Relaxed structures from a DFT study of S on Zr's site in free-standing monolayer 1T-ZrS2

They can include metastable forms and reference structures, such as a clean host or a free molecule. Learned potentials proposed many of the starting structures, and made any amorphous part.

A slab (S73Zr35, charge -2), relaxed in HSE06:
108
Lattice="22.0655 0 0 -11.0328 19.1093 0 0 0 19" pbc="T T F"
S 1.977 1.149 7.648
S 5.549 1.07 7.614
S 9.212 1.065 7.618
S 7.365 4.276 7.612
S 11.059 4.258 7.631
S 12.885 7.447 7.635
S 16.568 7.392 7.635
S 9.198 7.481 7.641
S -3.665 10.586 7.603
S 14.707 10.609 7.606
S -5.509 13.801 7.592
S -1.817 13.79 7.612
S -3.662 16.984 7.6
S 12.889 1.056 7.689
S 14.757 4.206 7.708
S 3.671 4.277 7.667
S -1.819 7.381 7.667
S 1.827 7.416 7.686
S 5.51 7.47 7.674
S 0.017 10.596 7.65
S 3.682 10.64 7.708
S 7.348 10.693 7.731
S 11.017 10.702 7.691
S 1.866 13.798 7.705
S 12.826 13.878 7.71
S 10.901 16.94 7.697
S -7.388 16.95 7.664
S 0.026 16.974 7.65
S 18.452 4.106 7.809
S -0.081 4.173 7.785
S 5.52 13.869 7.827
S 3.72 16.959 7.803
S 9.166 13.988 7.911
S 20.122 0.758 8.048
S 16.635 0.977 7.953
S 7.335 17.079 8.096
S 10.501 18.561 8.912
Zr 5.494 3.175 9.03
Zr 9.185 3.19 9.034
Zr -5.505 9.541 9.048
Zr -3.682 12.728 9.019
Zr 14.697 12.752 9.005
Zr -5.491 15.956 9.045
Zr 3.593 0.015 9.064
Zr 7.32 0.013 9.054
Zr 11.012 0.001 9.083
Zr 1.813 3.062 9.139
Zr 12.872 3.188 9.107
Zr 3.669 6.331 9.121
Zr 18.405 6.301 9.074
Zr 7.347 6.383 9.059
Zr 11.031 6.387 9.05
Zr 14.722 6.361 9.077
Zr -1.836 9.518 9.067
Zr 1.844 9.533 9.118
Zr 5.523 9.569 9.139
Zr 9.194 9.599 9.098
Zr 12.864 9.586 9.067
Zr -0.004 12.724 9.076
Zr -1.837 15.923 9.054
Zr 1.827 15.927 9.15
Zr 14.69 0.004 9.183
Zr 16.572 3.144 9.225
Zr 0.029 6.316 9.152
Zr 3.679 12.729 9.191
Zr 7.391 12.812 9.236
Zr 11.018 12.84 9.173
Zr -9.094 15.994 9.311
Zr -1.721 3.11 9.448
Zr 5.498 15.899 9.382
Zr 9.218 16.197 9.555
Zr 7.281 19.012 9.816
S 3.751 2.122 10.542
S 7.372 2.136 10.478
S 11.004 2.136 10.506
S 5.553 5.302 10.509
S 9.204 5.317 10.48
S 12.861 5.336 10.509
S -3.686 8.486 10.49
S -0.016 8.499 10.538
S 7.378 8.489 10.533
S 11.049 8.503 10.504
S 14.717 8.509 10.487
S -5.511 11.671 10.453
S -1.863 11.663 10.482
S 12.919 11.687 10.513
S -7.246 14.805 10.536
S -3.668 14.836 10.469
S -0.051 14.837 10.526
S -5.454 18.029 10.489
S -1.847 18.033 10.489
S 14.638 2.15 10.615
S 1.872 5.334 10.568
S -1.843 5.376 10.627
S 16.539 5.36 10.56
S 3.679 8.499 10.551
S 1.792 11.657 10.559
S 5.496 11.654 10.613
S 9.229 11.668 10.607
S -9.019 17.99 10.612
S 1.743 18.04 10.574
S 0.079 2.213 10.708
S 3.563 14.812 10.673
S 11.112 14.892 10.71
S 18.342 2.235 10.841
S 7.294 14.801 10.777
S 5.206 17.993 10.85
S 8.564 17.775 11.408

A slab (S73Zr35, charge -2), relaxed in HSE06:
108
Lattice="22.0655 0 0 -11.0328 19.1093 0 0 0 19" pbc="T T F"
S 7.386 4.24 7.625
S 3.703 4.271 7.624
S -1.835 7.436 7.592
S 1.847 7.443 7.606
S 5.53 7.443 7.63
S 9.216 7.446 7.643
S 12.889 7.433 7.642
S 16.539 7.43 7.607
S -3.698 10.641 7.602
S 0.003 10.639 7.612
S 14.683 10.65 7.637
S -1.848 13.825 7.65
S 5.54 1.042 7.676
S 9.224 1.037 7.684
S 12.932 1.018 7.737
S 20.121 0.969 7.696
S 1.984 1.138 7.652
S -0.045 4.236 7.666
S 11.076 4.224 7.653
S 14.773 4.188 7.696
S 18.43 4.168 7.71
S 3.682 10.642 7.656
S 7.359 10.63 7.697
S 11.019 10.675 7.716
S -5.552 13.843 7.668
S 1.851 13.825 7.707
S -3.698 16.985 7.69
S 0.023 16.979 7.712
S 5.514 13.848 7.807
S 12.78 13.925 7.814
S -7.461 16.952 7.789
S 3.738 16.953 7.829
S 16.697 0.942 7.911
S 9.163 13.915 7.959
S 7.426 16.918 8.099
S 10.715 17.047 8.056
S 10.292 18.925 8.915
Zr 5.496 3.17 9.042
Zr 0.04 6.376 9.048
Zr 7.355 6.358 9.048
Zr 18.391 6.351 9.005
Zr -5.523 9.57 9.048
Zr -1.852 9.555 9.017
Zr 3.558 0.038 9.143
Zr 7.317 0.01 9.13
Zr 1.81 3.103 9.07
Zr 9.201 3.169 9.072
Zr 12.909 3.161 9.108
Zr 3.672 6.332 9.064
Zr 14.733 6.347 9.07
Zr 11.047 6.358 9.062
Zr 5.507 9.535 9.093
Zr 1.838 9.556 9.058
Zr 9.197 9.552 9.118
Zr 12.869 9.568 9.082
Zr -0.016 12.743 9.075
Zr -3.709 12.759 9.066
Zr 14.659 12.788 9.077
Zr -1.855 15.939 9.119
Zr 0.015 19.107 9.147
Zr 16.629 3.12 9.173
Zr 3.674 12.727 9.155
Zr 7.348 12.717 9.189
Zr 11.01 12.778 9.232
Zr 1.83 15.929 9.194
Zr -5.549 15.975 9.155
Zr 3.759 19.102 9.237
Zr -1.728 3.236 9.309
Zr 5.486 15.92 9.385
Zr -9.202 16.063 9.452
Zr 7.604 18.994 9.554
Zr 9.072 15.905 9.821
S 11.042 2.142 10.544
S 7.367 2.155 10.521
S 5.534 5.315 10.491
S 9.207 5.311 10.494
S 12.891 5.317 10.513
S 16.582 5.343 10.515
S -1.836 5.428 10.536
S 1.851 5.37 10.495
S -3.68 8.5 10.453
S -0.021 8.514 10.47
S 3.658 8.492 10.497
S 7.351 8.461 10.518
S 11.053 8.47 10.519
S 14.728 8.489 10.49
S 1.789 11.646 10.528
S -5.526 11.673 10.49
S -1.865 11.663 10.481
S -3.681 14.843 10.538
S 3.71 2.185 10.55
S 14.722 2.155 10.611
S 0.035 2.303 10.615
S 5.46 11.599 10.581
S 9.18 11.602 10.623
S 12.912 11.642 10.565
S -7.299 14.824 10.63
S -0.043 14.831 10.56
S -1.833 18.042 10.557
S 1.811 18.04 10.617
S -5.479 18.06 10.573
S 18.453 2.176 10.71
S 3.576 14.788 10.676
S -9.078 18.071 10.712
S 11.107 14.765 10.847
S 5.434 18.025 10.778
S 7.151 14.62 10.855
S 8.645 17.639 11.408

A slab (S73Zr35, charge +2), relaxed in HSE06:
108
Lattice="22.0655 0 0 -11.0328 19.1093 0 0 0 19" pbc="T T F"
S 5.498 1.051 7.815
S 9.206 1.077 7.824
S 5.512 7.426 7.838
S -5.541 13.756 7.844
S -1.831 13.774 7.804
S -3.672 16.999 7.79
S 0.052 16.988 7.835
S 3.556 4.162 7.925
S 7.353 4.223 7.857
S 11.097 4.223 7.928
S 1.784 7.409 7.873
S 9.226 7.429 7.887
S -3.689 10.584 7.901
S -0.007 10.597 7.861
S 3.686 10.634 7.878
S 14.704 10.604 7.938
S 7.374 10.651 7.911
S 1.887 13.794 7.859
S 12.844 13.791 7.939
S -7.4 16.962 7.902
S 1.671 0.871 7.954
S 13.019 1 8.029
S -1.879 7.413 7.989
S 12.905 7.427 7.954
S 16.573 7.425 8.02
S 11.048 10.65 7.96
S 5.542 13.892 8.012
S 17.325 1.245 8.051
S 19.401 1.238 8.092
S -0.104 4.172 8.088
S 14.825 4.202 8.076
S 9.21 13.95 8.107
S 3.759 17.087 8.098
S 11.059 17.102 8.062
S 18.406 4.338 8.194
S 7.402 17.077 8.361
Zr 10.989 0.017 9.242
Zr 3.664 6.35 9.229
Zr -5.465 15.885 9.185
Zr -1.823 15.902 9.194
S -10.586 18.809 9.166
Zr 7.402 0.008 9.262
Zr 5.483 3.217 9.287
Zr 9.196 3.207 9.32
Zr 7.354 6.367 9.262
Zr 11.045 6.358 9.348
Zr 5.511 9.539 9.299
Zr 9.195 9.536 9.336
Zr -1.834 9.569 9.345
Zr 1.853 9.553 9.298
Zr -3.657 12.732 9.265
Zr 0.002 12.706 9.261
Zr 1.819 15.832 9.284
Zr -7.188 19.097 9.285
Zr 12.904 3.186 9.413
Zr -0.012 6.412 9.374
Zr 14.706 6.405 9.414
Zr -5.502 9.548 9.395
Zr 12.86 9.557 9.397
Zr 3.701 12.715 9.366
Zr 7.363 12.725 9.367
Zr 10.998 12.727 9.448
Zr 14.741 12.667 9.36
Zr -9.097 15.755 9.396
Zr 1.715 3.224 9.579
Zr -3.667 6.422 9.557
Zr 5.505 15.91 9.569
Zr -1.842 3.266 9.744
Zr 16.621 3.307 9.659
Zr 3.475 18.969 9.732
Zr 9.112 15.937 9.809
Zr 7.415 19.045 10.083
S 3.707 2.047 10.738
S 7.343 2.098 10.694
S 11.004 2.083 10.745
S 5.499 5.3 10.697
S 9.168 5.297 10.739
S 3.678 8.462 10.704
S 7.34 8.46 10.727
S -1.822 11.732 10.731
S 1.814 11.667 10.732
S -3.655 14.885 10.662
S -0.031 14.86 10.691
S -5.483 18.017 10.7
S -1.846 18.025 10.672
S -9.324 18.143 10.678
S 12.854 5.301 10.823
S 1.865 5.373 10.814
S 0.024 8.531 10.776
S 11.015 8.476 10.788
S 14.709 8.515 10.837
S 5.509 11.635 10.775
S 9.181 11.641 10.821
S -5.482 11.731 10.777
S 12.906 11.674 10.822
S 3.582 14.808 10.838
S -7.266 14.873 10.773
S 14.735 2.096 10.881
S -0.002 2.157 10.918
S -3.657 8.629 10.872
S 11.166 14.832 10.913
S 1.662 17.958 10.89
S -1.8 5.448 10.986
S 16.533 5.42 10.985
S 7.289 14.748 11.012
S 5.378 18.003 11.11
S 18.366 2.243 11.21
S 9.258 17.95 11.188

A slab (S73Zr35, charge +1, net moment 1 μB), relaxed in HSE06:
108
Lattice="22.0655 0 0 -11.0328 19.1093 0 0 0 19" pbc="T T F"
S 11.031 4.224 7.827
S 9.175 7.436 7.825
S 12.886 7.436 7.824
S -3.681 10.612 7.819
S -0.002 10.596 7.806
S 3.678 10.612 7.818
S 7.358 10.652 7.849
S 14.705 10.652 7.849
S -1.856 13.808 7.804
S 1.852 13.808 7.803
S -0.002 16.987 7.818
S 9.154 1.044 7.857
S 12.908 1.044 7.854
S 7.28 4.201 7.896
S 14.782 4.202 7.892
S -1.812 7.378 7.905
S 1.81 7.377 7.905
S 5.482 7.403 7.856
S 16.58 7.404 7.854
S 11.031 10.697 7.883
S -5.547 13.851 7.899
S 5.545 13.851 7.898
S -3.739 16.987 7.903
S 3.737 16.987 7.9
S 5.346 0.991 8.083
S 16.717 0.989 8.079
S 3.535 4.135 8.083
S 18.529 4.137 8.079
S 9.213 13.982 8.073
S 12.85 13.982 8.073
S 0 4.155 8.202
S -7.437 17.033 8.201
S 7.436 17.033 8.2
S 1.632 0.942 8.279
S 20.435 0.941 8.277
S 11.032 17.229 8.273
S -0.001 0 9.201
Zr 11.032 6.37 9.225
Zr -0.001 12.739 9.207
Zr 7.344 0.011 9.33
Zr 11.032 -0.001 9.268
Zr 14.72 0.012 9.326
Zr 9.182 3.184 9.273
Zr 12.882 3.184 9.271
Zr 3.684 6.355 9.328
Zr 7.35 6.36 9.272
Zr 14.714 6.36 9.27
Zr 18.378 6.355 9.325
Zr -5.518 9.555 9.267
Zr -1.846 9.559 9.259
Zr 1.843 9.559 9.259
Zr 5.516 9.555 9.267
Zr 9.199 9.565 9.265
Zr 12.864 9.565 9.265
Zr -3.68 12.732 9.256
Zr 3.678 12.733 9.254
Zr 7.373 12.739 9.316
Zr 14.691 12.739 9.316
Zr -1.835 15.926 9.257
Zr 1.834 15.926 9.254
Zr 5.474 3.16 9.415
Zr 16.589 3.16 9.406
Zr -0.001 6.403 9.417
Zr 11.031 12.789 9.393
Zr -5.491 15.906 9.414
Zr 5.489 15.906 9.412
Zr -1.767 3.246 9.813
Zr 1.764 3.246 9.814
Zr -9.108 15.961 9.814
Zr 9.106 15.962 9.814
Zr -7.344 19.016 9.817
Zr 7.343 19.016 9.815
S 11.033 2.12 10.694
S 9.205 5.314 10.687
S 12.859 5.314 10.686
S -3.681 8.528 10.712
S 3.679 8.529 10.713
S 7.354 8.496 10.691
S 11.032 8.481 10.682
S 14.709 8.495 10.691
S -0.001 8.581 10.746
S -5.491 11.661 10.708
S -1.824 11.69 10.675
S 1.823 11.69 10.674
S 5.489 11.662 10.708
S -3.605 14.82 10.744
S 0 14.845 10.673
S 3.605 14.821 10.743
S -1.809 18.03 10.712
S 1.809 18.031 10.71
S 7.399 2.121 10.77
S 14.667 2.122 10.766
S 5.537 5.347 10.77
S 16.526 5.346 10.766
S 9.173 11.642 10.757
S 12.89 11.641 10.757
S -1.865 5.482 10.936
S 1.861 5.482 10.938
S -7.222 14.752 10.93
S 7.22 14.752 10.929
S -5.356 17.981 10.936
S 5.355 17.982 10.933
S 3.742 2.163 11.025
S 18.321 2.163 11.02
S 11.032 14.782 11.014
S -0.002 2.3 11.194
S -9.043 17.958 11.197
S 9.042 17.96 11.196

A slab (S73Zr35, charge +1, net moment 1 μB), relaxed in HSE06:
108
Lattice="22.0655 0 0 -11.0328 19.1093 0 0 0 19" pbc="T T F"
S 1.967 1.009 7.831
S -0.124 4.392 7.914
S 3.762 4.288 7.978
S 5.623 1.046 8.092
S 18.174 4.346 8.054
S -1.899 7.518 8.071
S 1.874 7.493 8.075
S 16.455 7.459 8.129
S 14.662 10.553 8.133
S -3.695 10.657 8.134
S 0.027 10.674 8.137
S 12.832 13.625 8.12
S -7.361 16.826 8.118
S 7.368 4.213 8.204
S 14.656 4.229 8.246
S 5.53 7.419 8.174
S 9.181 7.383 8.235
S 12.818 7.382 8.214
S 10.997 10.531 8.21
S 7.364 10.586 8.223
S 3.716 10.652 8.187
S 9.203 13.74 8.239
S -5.493 13.776 8.154
S -1.801 13.834 8.19
S 1.893 13.849 8.224
S -3.633 16.991 8.212
S 9.219 1.041 8.271
S 12.926 1.049 8.303
S 16.644 1.051 8.288
S 11.018 4.21 8.272
S 5.572 13.831 8.252
S 0.057 17.009 8.263
S 3.752 17.03 8.291
S 11.091 16.914 8.359
S 7.506 17.049 8.371
S 20.662 1.215 8.671
Zr 1.824 3.118 9.062
Zr 3.67 0.028 9.254
Zr -2.027 3.581 9.414
Zr 0.016 6.445 9.431
Zr -3.77 6.569 9.528
Zr -1.84 9.607 9.534
Zr 5.481 3.163 9.56
Zr 3.626 6.334 9.551
Zr 7.323 6.331 9.641
Zr 14.671 6.396 9.641
Zr 5.494 9.499 9.627
Zr 12.872 9.511 9.629
Zr -5.56 9.635 9.582
Zr 1.84 9.583 9.567
Zr -7.31 12.665 9.591
Zr -3.667 12.747 9.603
Zr 0.014 12.759 9.617
Zr 13.049 15.587 9.594
Zr -5.473 15.9 9.598
Zr -1.811 15.92 9.649
Zr 11.027 0.002 9.712
Zr 18.376 0.112 9.744
Zr 9.172 3.157 9.697
Zr 12.852 3.194 9.723
Zr 16.503 3.268 9.704
Zr 11.002 6.337 9.699
Zr 9.185 9.482 9.686
Zr 7.34 12.631 9.679
Zr 11.071 12.598 9.671
Zr 3.692 12.746 9.652
Zr 1.874 15.928 9.698
Zr 5.565 15.935 9.664
Zr -3.698 19.077 9.699
Zr 14.712 0.018 9.757
Zr 9.189 15.67 9.761
S 11.189 18.302 9.91
S -0.32 1.942 10.33
S 3.463 2.082 10.759
S 1.758 5.15 10.775
S -0.001 8.494 10.948
S 18.427 2.282 11.042
S 5.426 5.249 11.009
S -1.833 5.446 10.951
S 3.637 8.443 11.009
S -3.656 8.549 11.011
S -1.812 11.681 11.025
S 1.855 11.672 11.047
S -9.202 17.847 11.01
S -5.643 18.07 10.955
S 7.258 2.12 11.071
S 11.013 2.116 11.147
S 14.733 2.151 11.147
S 9.145 5.286 11.113
S 12.871 5.319 11.126
S 16.568 5.395 11.054
S 7.311 8.443 11.086
S 11.031 8.465 11.107
S 14.722 8.506 11.064
S 5.511 11.64 11.091
S 9.192 11.613 11.105
S 12.914 11.619 11.082
S -5.458 11.671 11.064
S 11.125 14.729 11.093
S -7.242 14.785 11.095
S -3.657 14.858 11.058
S 0.031 14.859 11.091
S 3.744 14.876 11.105
S 9.559 17.917 11.149
S -1.84 18.034 11.117
S 7.366 14.801 11.162
S 1.889 18.049 11.153
S 5.658 18.093 11.169

A slab (S73Zr35, charge +1, net moment 1 μB), relaxed in HSE06:
108
Lattice="22.0655 0 0 -11.0328 19.1093 0 0 0 19" pbc="T T F"
S -3.691 10.593 7.847
S -0.01 10.598 7.829
S 3.673 10.619 7.833
S -5.553 13.797 7.839
S -1.849 13.808 7.802
S 1.851 13.82 7.83
S -3.691 17.021 7.841
S 0.013 17.01 7.85
S 9.184 1.063 7.876
S 12.912 1.057 7.923
S 7.317 4.217 7.897
S 11.054 4.226 7.89
S -1.827 7.375 7.943
S 1.797 7.386 7.91
S 5.496 7.412 7.857
S 9.197 7.429 7.855
S 12.9 7.423 7.889
S 16.573 7.399 7.921
S 7.362 10.644 7.857
S 14.704 10.625 7.874
S 11.039 10.664 7.895
S 5.534 13.861 7.91
S 3.732 17.005 7.945
S 5.426 1.042 7.955
S 14.787 4.202 7.978
S 12.843 13.89 7.952
S -7.415 17.022 7.978
S 16.716 0.997 8.149
S 18.528 4.134 8.149
S 3.537 4.153 8.053
S 9.204 13.971 8.051
S 1.588 0.959 8.201
S -0.019 4.155 8.222
S 7.424 17.048 8.221
S 10.996 17.256 8.2
S 20.409 0.957 8.296
S 22.052 0.008 9.145
Zr -3.663 12.729 9.244
Zr 0.006 12.737 9.224
Zr -5.469 15.897 9.224
Zr -1.822 15.918 9.246
Zr 7.398 0.028 9.31
Zr 11.055 0.003 9.325
Zr 9.193 3.198 9.317
Zr 3.682 6.371 9.305
Zr 7.356 6.371 9.284
Zr 11.039 6.366 9.287
Zr 12.86 9.549 9.315
Zr 16.557 9.534 9.322
Zr -1.843 9.558 9.29
Zr 1.842 9.563 9.274
Zr 5.51 9.559 9.275
Zr 9.194 9.554 9.283
Zr 3.672 12.733 9.275
Zr 7.356 12.736 9.304
Zr 14.707 12.689 9.308
Zr 1.834 15.927 9.292
Zr 14.727 0.016 9.388
Zr 5.484 3.205 9.377
Zr 12.889 3.187 9.359
Zr 18.382 6.348 9.386
Zr -0.001 6.41 9.432
Zr 14.718 6.354 9.358
Zr 10.999 12.758 9.374
Zr 5.482 15.905 9.433
Zr 16.594 3.159 9.49
Zr -9.101 15.855 9.511
Zr -7.248 19.063 9.513
Zr 1.771 3.259 9.796
Zr 9.096 15.947 9.794
Zr -1.754 3.249 9.873
Zr 7.343 19.004 9.873
S 9.19 5.319 10.727
S 3.679 8.52 10.714
S 7.349 8.497 10.705
S 11.022 8.492 10.726
S -5.504 11.703 10.72
S -1.838 11.705 10.686
S 1.818 11.69 10.691
S 5.495 11.663 10.714
S -0.023 14.848 10.687
S -3.666 14.856 10.68
S -1.854 18.025 10.722
S 7.371 2.11 10.758
S 11.019 2.117 10.754
S 14.673 2.113 10.844
S 5.527 5.336 10.758
S 12.854 5.319 10.765
S 16.54 5.347 10.843
S -3.675 8.539 10.762
S 14.71 8.509 10.751
S 0.004 8.577 10.768
S 9.176 11.656 10.756
S 12.891 11.671 10.755
S 3.608 14.817 10.769
S -7.264 14.858 10.812
S -5.466 17.97 10.814
S 1.801 18.023 10.764
S 3.755 2.087 10.91
S 1.88 5.47 10.932
S 7.237 14.746 10.931
S 11.103 14.814 10.908
S -1.845 5.483 10.982
S 5.363 17.966 10.983
S 18.347 2.147 11.08
S -8.953 17.908 11.081
S 0.042 2.277 11.198
S 9.082 17.935 11.197

A slab (S73Zr35, charge +2), relaxed in HSE06:
108
Lattice="22.0655 0 0 -11.0328 19.1093 0 0 0 19" pbc="T T F"
S 9.144 1.042 7.844
S 12.904 1.038 7.813
S 11.02 4.227 7.791
S 14.785 4.202 7.836
S 9.165 7.446 7.809
S 12.881 7.45 7.788
S 16.586 7.412 7.808
S -3.678 10.621 7.785
S 0.006 10.597 7.773
S 3.682 10.613 7.799
S 7.358 10.665 7.849
S 14.702 10.669 7.835
S -1.856 13.814 7.78
S 1.858 13.808 7.775
S -0.004 16.985 7.793
S 7.268 4.201 7.893
S -1.799 7.375 7.873
S 1.816 7.369 7.896
S 5.474 7.402 7.853
S 11.027 10.714 7.887
S -5.553 13.863 7.904
S 5.557 13.855 7.894
S -3.747 16.989 7.909
S 3.746 16.979 7.876
S 16.725 0.975 8.048
S 18.549 4.138 8.046
S 5.344 0.992 8.104
S 3.529 4.13 8.1
S 9.22 13.99 8.095
S 12.845 13.985 8.097
S 0.011 4.149 8.203
S -7.433 17.033 8.23
S 7.446 17.026 8.205
S 1.638 0.939 8.311
S 20.45 0.931 8.282
S 11.039 17.22 8.311
Zr 11.038 0 9.237
Zr 12.887 3.184 9.217
Zr 11.036 6.368 9.19
Zr 14.719 6.357 9.215
Zr -5.515 9.551 9.228
Zr -1.844 9.554 9.217
Zr 1.845 9.556 9.234
Zr 12.868 9.56 9.245
Zr -3.673 12.73 9.234
Zr 0.003 12.738 9.175
Zr 3.68 12.734 9.233
Zr -1.828 15.925 9.241
Zr 1.837 15.929 9.223
S -11.029 19.107 9.232
Zr 7.352 0.012 9.336
Zr 14.723 0.014 9.284
Zr 9.188 3.186 9.252
Zr 16.596 3.158 9.349
Zr 3.684 6.355 9.344
Zr 7.353 6.359 9.263
Zr 18.38 6.354 9.281
Zr 5.52 9.553 9.255
Zr 9.202 9.563 9.259
Zr 7.372 12.743 9.335
Zr 14.698 12.737 9.327
Zr 5.477 3.161 9.432
Zr 0 6.401 9.409
Zr 11.034 12.785 9.425
Zr -5.482 15.905 9.438
Zr 5.49 15.91 9.412
Zr -1.763 3.242 9.808
Zr 1.767 3.24 9.839
Zr -9.098 15.949 9.844
Zr 9.112 15.959 9.839
Zr -7.33 19.013 9.848
Zr 7.347 19.017 9.81
S 12.87 5.31 10.638
S -1.812 11.68 10.646
S 11.049 2.122 10.662
S 14.67 2.128 10.716
S 9.218 5.315 10.666
S 16.525 5.343 10.715
S -3.675 8.524 10.674
S 3.676 8.537 10.706
S 7.355 8.495 10.684
S 11.041 8.471 10.662
S 14.721 8.482 10.655
S -0.003 8.586 10.723
S -5.473 11.644 10.694
S 1.823 11.688 10.651
S 5.48 11.658 10.703
S -3.579 14.803 10.739
S 0.012 14.837 10.651
S 3.598 14.817 10.726
S -1.788 18.026 10.702
S 1.816 18.03 10.68
S 7.417 2.124 10.771
S 5.546 5.353 10.775
S 9.17 11.631 10.769
S 12.903 11.623 10.763
S -1.877 5.486 10.913
S 1.856 5.49 10.944
S 7.208 14.752 10.941
S 5.344 17.992 10.914
S 3.751 2.165 11.047
S 18.305 2.172 10.993
S -7.202 14.738 10.952
S 11.034 14.775 11.044
S -5.334 17.974 10.956
S -0.011 2.312 11.212
S -9.03 17.951 11.227
S 9.025 17.961 11.214

A slab (S73Zr35), relaxed in HSE06:
108
Lattice="22.0655 0 0 -11.0328 19.1093 0 0 0 19" pbc="T T F"
S 12.899 1.044 7.848
S 11.026 4.224 7.823
S 9.171 7.437 7.823
S 12.881 7.437 7.815
S 16.576 7.407 7.841
S -3.68 10.615 7.818
S -0.002 10.598 7.813
S 3.675 10.612 7.825
S 7.354 10.649 7.848
S 14.703 10.653 7.841
S -1.855 13.809 7.813
S 1.848 13.807 7.812
S -0.005 16.986 7.825
S 9.155 1.045 7.856
S 7.281 4.204 7.892
S 14.775 4.202 7.877
S -1.812 7.382 7.895
S 1.81 7.382 7.901
S 5.483 7.406 7.855
S 11.027 10.694 7.878
S -5.546 13.849 7.895
S 5.538 13.844 7.894
S -3.735 16.986 7.902
S 3.726 16.983 7.894
S 5.349 0.992 8.075
S 16.71 0.989 8.061
S 3.534 4.136 8.075
S 18.53 4.135 8.062
S 9.212 13.976 8.061
S 12.846 13.98 8.063
S 0 4.154 8.192
S -7.435 17.032 8.192
S 7.431 17.03 8.184
S 1.633 0.943 8.267
S 20.435 0.942 8.259
S 11.033 17.226 8.259
S 22.064 -0.001 9.181
Zr 11.029 6.368 9.22
Zr -0.004 12.738 9.218
Zr 7.342 0.013 9.321
Zr 14.714 0.012 9.31
Zr 9.179 3.183 9.273
Zr 12.879 3.182 9.264
Zr 3.682 6.352 9.321
Zr 7.346 6.358 9.273
Zr 14.713 6.357 9.258
Zr 18.376 6.352 9.307
Zr -5.518 9.554 9.262
Zr -1.847 9.557 9.26
Zr 1.84 9.557 9.266
Zr 5.51 9.553 9.274
Zr 9.195 9.563 9.265
Zr 12.862 9.563 9.258
Zr -3.68 12.731 9.261
Zr 3.672 12.73 9.263
Zr 7.368 12.737 9.31
Zr 14.689 12.738 9.308
Zr -1.836 15.925 9.267
Zr 1.828 15.924 9.263
Zr -0.004 19.105 9.274
Zr 5.471 3.159 9.404
Zr 16.588 3.157 9.385
Zr -0.004 6.401 9.403
Zr 11.028 12.787 9.386
Zr -5.491 15.905 9.404
Zr 5.482 15.905 9.395
Zr -1.767 3.24 9.798
Zr 1.758 3.241 9.807
Zr -9.11 15.959 9.799
Zr 9.1 15.959 9.795
Zr -7.347 19.012 9.807
Zr 7.338 19.011 9.795
S 11.033 2.122 10.692
S 9.205 5.314 10.685
S 12.86 5.314 10.676
S 16.525 5.341 10.748
S -3.686 8.519 10.702
S 3.677 8.521 10.714
S 7.354 8.493 10.692
S 11.032 8.48 10.676
S 14.706 8.491 10.679
S -0.006 8.569 10.745
S 12.888 11.641 10.749
S -5.498 11.657 10.703
S -1.829 11.683 10.678
S 1.821 11.685 10.681
S 5.49 11.661 10.708
S -3.615 14.82 10.745
S -0.003 14.843 10.682
S 3.609 14.823 10.742
S -1.814 18.033 10.714
S 1.812 18.034 10.708
S 7.394 2.12 10.765
S 14.669 2.121 10.751
S 5.533 5.343 10.765
S 9.171 11.643 10.752
S -1.871 5.475 10.919
S 1.859 5.476 10.927
S -7.227 14.752 10.92
S 7.218 14.755 10.917
S -5.361 17.982 10.928
S 5.354 17.983 10.917
S 3.739 2.159 11.016
S 18.317 2.159 11.001
S 11.028 14.784 11.001
S -0.006 2.298 11.187
S -9.046 17.955 11.188
S 9.035 17.956 11.18
